Relaxed structures: SrHfO3/SrZr0.75Hf0.25O3 on Ca0.5Pb0.5HfO3(001)

Each layer is strained to the substrate's lattice, and an alloy is one ordered cell. In a superlattice, the layers' middles were held while the interfaces relaxed.

Bulk SrHfO3, strained in its (001) plane, started from a⁻a⁻c⁺ tilts (SrHfO3), relaxed in r2SCAN:
{"group": "Pnma", "cell": {"a": 5.727, "b": 8.219, "c": 5.727}, "sites": [["Hf", "4a", 0, 0, 0], ["O", "4c", 0.0143, 0.25, 0.0656], ["O", "8d", 0.2118, 0.0346, 0.7118], ["Sr", "4c", 0.0263, 0.75, 0.4954]]}

Bulk SrHfO3, strained in its (001) plane, started from a⁻a⁻c⁻ tilts (SrHfO3), relaxed in r2SCAN:
{"group": "C2/c", "cell": {"a": 10.052, "b": 5.727, "c": 5.727, "beta": 124.53}, "sites": [["Hf", "4d", 0.25, 0.25, 0.5], ["O", "4e", 0, 0.2865, 0.25], ["O", "8f", 0.234, 0.0512, 0.1828], ["Sr", "4e", 0, 0.256, 0.75]]}

A superlattice of the two layers (14 Hf, 72 O, 24 Sr and 10 Zr atoms), relaxed in r2SCAN:
120
Lattice="5.727 0 0 0 5.727 0 0.0024 -0.0035 49.5145" pbc="T T T"
O 4.063 1.189 0.281
O 4.538 4.061 0.28
O 0.378 0.085 2.051
Sr 5.701 2.708 2.058
O 2.482 2.95 2.06
Sr 2.89 5.571 2.059
O 4.078 1.213 3.823
O 4.514 4.076 3.824
Hf 2.863 2.863 4.111
Hf 0 5.726 4.109
O 1.214 1.649 4.396
O 1.65 4.514 4.397
Sr 2.837 0.151 6.165
O 3.241 2.78 6.165
Sr 0.027 3.015 6.164
O 5.35 5.643 6.163
O 1.213 1.651 7.934
O 1.65 4.514 7.934
Hf 0 0 8.219
Hf 2.864 2.864 8.219
O 4.077 1.213 8.503
O 4.514 4.076 8.503
O 0.376 0.082 10.273
Sr 5.701 2.713 10.273
O 2.488 2.946 10.273
Sr 2.89 5.577 10.273
O 4.077 1.213 12.043
O 4.514 4.076 12.043
Hf 5.727 0 12.328
Hf 2.864 2.864 12.328
O 1.213 1.651 12.612
O 1.65 4.514 12.612
Sr 2.837 0.15 14.382
O 3.239 2.781 14.382
Sr 0.026 3.014 14.382
O 5.351 5.645 14.382
O 1.213 1.651 16.151
O 1.65 4.514 16.15
Hf 0 0 16.436
Hf 2.863 2.864 16.436
O 4.077 1.213 16.721
O 4.513 4.077 16.721
O 0.379 0.083 18.489
Sr 5.7 2.713 18.489
O 2.485 2.947 18.49
Sr 2.891 5.576 18.489
O 4.078 1.216 20.255
O 4.511 4.08 20.254
Hf 5.726 0.002 20.543
Hf 2.864 2.866 20.544
O 1.214 1.651 20.832
O 1.648 4.514 20.832
Sr 2.837 0.161 22.594
O 3.246 2.775 22.599
Sr 0.026 3.025 22.594
O 5.343 5.638 22.596
O 1.175 1.689 24.378
O 1.687 4.55 24.378
Zr 5.727 0 24.67
Zr 2.862 2.862 24.676
O 4.038 1.175 24.966
O 4.55 4.039 24.968
O 0.389 0.094 26.742
Sr 5.701 2.698 26.748
Sr 2.891 5.561 26.749
O 2.479 2.954 26.754
O 4.056 1.201 28.517
O 4.524 4.055 28.516
Zr 5.727 -0.001 28.812
Hf 2.864 2.863 28.813
O 1.204 1.67 29.109
O 1.672 4.524 29.108
Sr 2.837 0.164 30.876
O 3.25 2.772 30.873
Sr 0.028 3.027 30.876
O 5.338 5.632 30.881
O 1.179 1.685 32.654
O 1.687 4.548 32.656
Zr 5.728 -0.001 32.952
Zr 2.864 2.862 32.952
O 4.042 1.177 33.249
O 4.55 4.039 33.251
O 0.39 0.093 35.024
Sr 5.701 2.697 35.029
O 2.48 2.953 35.033
Sr 2.892 5.56 35.03
O 4.057 1.2 36.798
O 4.525 4.054 36.796
Zr 0.001 -0.002 37.093
Hf 2.865 2.862 37.093
O 1.205 1.669 37.39
O 1.673 4.523 37.388
Sr 2.837 0.163 39.156
O 3.25 2.771 39.153
Sr 0.028 3.026 39.157
O 5.339 5.63 39.162
O 1.179 1.684 40.936
O 1.687 4.547 40.937
Zr 0.001 -0.003 41.235
Zr 2.865 2.861 41.233
O 4.042 1.175 41.529
O 4.551 4.037 41.531
O 0.389 0.091 43.307
Sr 5.702 2.696 43.312
O 2.481 2.951 43.313
Sr 2.892 5.559 43.311
O 4.055 1.197 45.081
O 4.525 4.052 45.08
Zr 5.728 -0.004 45.378
Hf 2.864 2.86 45.372
O 1.203 1.669 45.669
O 1.674 4.522 45.668
Sr 2.838 0.158 47.441
O 3.248 2.771 47.429
Sr 0.029 3.021 47.443
O 5.345 5.634 47.451
O 1.191 1.66 49.214
O 1.665 4.534 49.214
Hf 5.729 -0.001 49.508
Zr 2.867 2.862 49.501
